Relaxed structures from a DFT study of one Xe atom on free-standing monolayer h-BN with a triangular nine-atom hole (six B and three N) whose 9 rim atoms each carry one H

They can include metastable forms, forms that only their symmetry keeps from distorting, and reference structures, such as a clean host or a free molecule. Many lattices were held, and may come from another functional. Learned potentials proposed many of the starting structures, and made any amorphous part.

A sheet (42 B, 9 H, 45 N and 1 Xe atoms), relaxed in r2SCAN+rVV10:
97
Lattice="14.9898 8.6544 0 -14.9898 8.6544 0 0 0 14" pbc="T T F"
H -11.898 9.815 5.222
H -13.21 7.627 5.285
N -12.357 7.135 5.51
N -11.091 9.319 5.57
B -11.149 7.891 5.683
H 0.461 14.139 5.704
B 2.557 14.394 5.839
N 1.324 13.668 5.93
N -9.939 7.189 6.043
B -9.953 10.09 5.996
N 3.787 13.692 6.131
B -9.954 5.755 6.195
B -8.71 7.923 6.217
N -8.717 9.369 6.208
N -9.999 11.527 6.221
B 1.255 12.281 6.305
B 3.765 12.264 6.324
H -2.501 1.957 6.416
B 3.752 3.609 6.41
B 6.238 3.6 6.365
N -8.721 5.043 6.425
N 3.745 5.058 6.412
B 4.992 5.776 6.443
N -7.475 7.206 6.425
B -7.486 10.096 6.387
N -7.497 11.539 6.421
N 2.506 11.556 6.381
N 6.237 5.044 6.465
N 1.247 5.077 6.544
B -7.476 5.764 6.505
B 2.498 5.787 6.486
N 2.496 7.232 6.493
N 4.992 7.219 6.491
B -6.236 7.935 6.528
B 3.746 7.947 6.49
B 1.248 7.961 6.533
N -6.24 9.378 6.508
N 1.247 9.407 6.516
N 3.748 9.389 6.496
B 2.501 10.117 6.475
B 5 10.103 6.527
N 5.008 11.543 6.47
B 6.26 12.259 6.532
H 0.003 1.931 6.629
N 0.002 2.94 6.617
N -2.495 2.95 6.582
N 2.502 2.95 6.626
B -1.246 3.634 6.611
B 1.251 3.634 6.605
B 0.002 5.799 6.597
B 7.478 5.764 6.62
N -4.99 7.219 6.644
N 0.001 7.241 6.588
B 6.238 7.935 6.598
B -1.246 7.961 6.632
N -3.746 9.389 6.64
N -1.244 9.407 6.64
N 6.243 9.378 6.616
B -4.997 10.104 6.601
B 0.001 10.14 6.578
N 0.002 11.594 6.578
B -6.257 12.26 6.592
N -6.235 5.044 6.669
N 8.724 5.043 6.697
N -1.244 5.077 6.655
B -4.991 5.776 6.702
B -2.496 5.788 6.69
N -2.494 7.232 6.668
N 7.477 7.207 6.699
B -3.744 7.947 6.654
B -2.499 10.118 6.67
B 7.488 10.096 6.74
N -5.005 11.544 6.658
N 7.5 11.539 6.706
H 2.51 1.956 6.792
B -6.236 3.6 6.774
B -3.75 3.61 6.768
N -3.744 5.059 6.755
N -2.504 11.556 6.762
B -3.763 12.264 6.81
B -1.253 12.281 6.848
B 9.957 5.756 6.932
B 8.712 7.923 6.912
N 8.718 9.369 6.926
N 9.999 11.528 6.937
N -3.785 13.693 7.001
N 9.94 7.19 7.087
B 9.95 10.09 7.157
N -1.324 13.666 7.225
B -2.557 14.396 7.297
B 11.147 7.892 7.456
H -0.462 14.139 7.458
N 12.359 7.139 7.615
N 11.082 9.317 7.596
H 13.209 7.628 7.855
H 11.883 9.809 7.959
Xe -13.833 8.298 8.777

A sheet (42 B, 9 H, 45 N and 1 Xe atoms), relaxed in r2SCAN+rVV10:
97
Lattice="14.9898 8.6544 0 -14.9898 8.6544 0 0 0 14" pbc="T T F"
Xe 13.821 8.292 5.222
H -11.888 9.811 6.023
H -13.214 7.631 6.137
N -12.363 7.142 6.372
N -11.084 9.318 6.381
B -11.149 7.893 6.522
H 0.46 14.143 6.538
B 2.555 14.398 6.686
B -9.95 10.091 6.813
N 1.322 13.669 6.763
N -9.94 7.19 6.884
B -9.956 5.757 7.039
N -8.717 9.37 7.04
N -9.998 11.529 7.032
N 3.785 13.694 6.974
B -8.711 7.924 7.055
B 1.253 12.282 7.135
H -2.505 1.955 7.217
B 3.752 3.611 7.206
B 6.238 3.601 7.189
N 3.745 5.059 7.215
B -7.486 10.096 7.223
N 2.505 11.557 7.213
B 3.763 12.265 7.162
N -8.723 5.044 7.27
N 6.236 5.045 7.291
N 1.245 5.078 7.329
B -7.477 5.764 7.347
B 2.497 5.788 7.285
B 4.992 5.777 7.261
N -7.476 7.207 7.267
N 2.495 7.233 7.302
N 4.992 7.22 7.316
B 3.745 7.948 7.311
B 1.247 7.962 7.343
N -6.241 9.378 7.349
N 1.245 9.408 7.335
N 3.747 9.39 7.325
B 2.5 10.118 7.301
N -7.498 11.54 7.255
N 5.006 11.544 7.309
H 0 1.931 7.381
N -2.499 2.95 7.379
N 0 2.94 7.387
N 2.499 2.951 7.404
B -1.248 3.634 7.396
B 1.248 3.635 7.381
N -1.245 5.077 7.448
B 0 5.799 7.389
N 0 7.242 7.392
B -6.237 7.936 7.369
B 6.237 7.936 7.432
B -1.248 7.961 7.446
B -4.999 10.104 7.44
B -0.001 10.14 7.4
B 4.998 10.105 7.363
N -0.001 11.595 7.405
B -6.259 12.26 7.431
B 6.258 12.26 7.375
N -6.236 5.044 7.506
N 8.723 5.043 7.538
B -4.991 5.776 7.532
B -2.497 5.787 7.499
B 7.477 5.765 7.455
N -4.991 7.219 7.48
N -2.495 7.232 7.486
N 7.476 7.207 7.536
B -3.745 7.947 7.484
N -3.747 9.389 7.475
N -1.246 9.407 7.462
N 6.241 9.379 7.453
B -2.501 10.117 7.501
N -5.007 11.544 7.497
N 7.498 11.539 7.546
H 2.506 1.958 7.573
B -6.237 3.6 7.609
B -3.751 3.609 7.581
N -3.745 5.058 7.572
B 7.487 10.096 7.579
N -2.506 11.556 7.597
B -3.764 12.264 7.65
B -1.255 12.281 7.68
B 9.954 5.755 7.776
B 8.711 7.923 7.751
N 8.717 9.369 7.763
N 9.999 11.528 7.762
N -3.787 13.691 7.846
N 9.939 7.189 7.931
B 9.951 10.09 7.986
N -1.326 13.666 8.062
B -2.56 14.392 8.15
B 11.145 7.89 8.304
H -0.463 14.136 8.293
N 11.086 9.318 8.421
N 12.352 7.132 8.486
H 13.202 7.622 8.721
H 11.889 9.813 8.778
